Relaxed point defects in BaSr3Ni4 (P3m1)

Each is one defect in a periodic cell, named by the atoms that it adds and removes. Nearby atoms may have rearranged, and its site needn't be the most stable one. Unless it was free, the lattice is the bulk crystal's, which may come from another functional.

One interstitial H atom (Ba4HNi16Sr12, net moment 0.9 μB), relaxed in r2SCAN with the lattice free:
33
Lattice="4.0264 -7.0585 1.0577 1.9901 -1.1497 16.5748 -14.1424 8.1678 -18.6903" pbc="T T T"
Ni -10.646 3.787 -13.813
Ni -8.632 0.253 -13.315
Sr -8.885 2.718 -11.464
Sr -6.913 -0.74 -10.946
H -9.131 0.541 -9.487
Sr -7.379 1.85 -7.436
Sr -5.333 -1.652 -6.852
Ni -9.625 3.191 -5.796
Ni -7.615 -0.335 -5.268
Ni -5.574 0.861 -5.093
Ni -3.547 -0.315 -4.738
Ni -3.554 -2.68 -4.562
Ni -1.533 -3.847 -4.238
Sr -7.848 2.175 -3.48
Sr -5.845 -1.357 -2.944
Sr -1.779 -1.346 -2.423
Sr 0.226 -4.863 -1.895
Ba -6.363 1.315 1.036
Ba -4.344 -2.224 1.564
Ba -0.293 -2.203 2.094
Ba 1.729 -5.731 2.607
Ni -4.605 0.296 3.463
Ni -2.584 -0.878 3.819
Ni -2.599 -3.232 4.021
Ni -0.574 -4.401 4.348
Ni 1.469 -3.217 4.521
Ni 3.479 -6.742 5.049
Sr -0.777 -1.87 6.169
Sr 1.204 -5.428 6.634
Sr 0.727 -2.74 10.196
Sr 2.778 -6.337 10.736
Ni 2.486 -3.809 12.539
Ni 4.502 -7.333 13.101
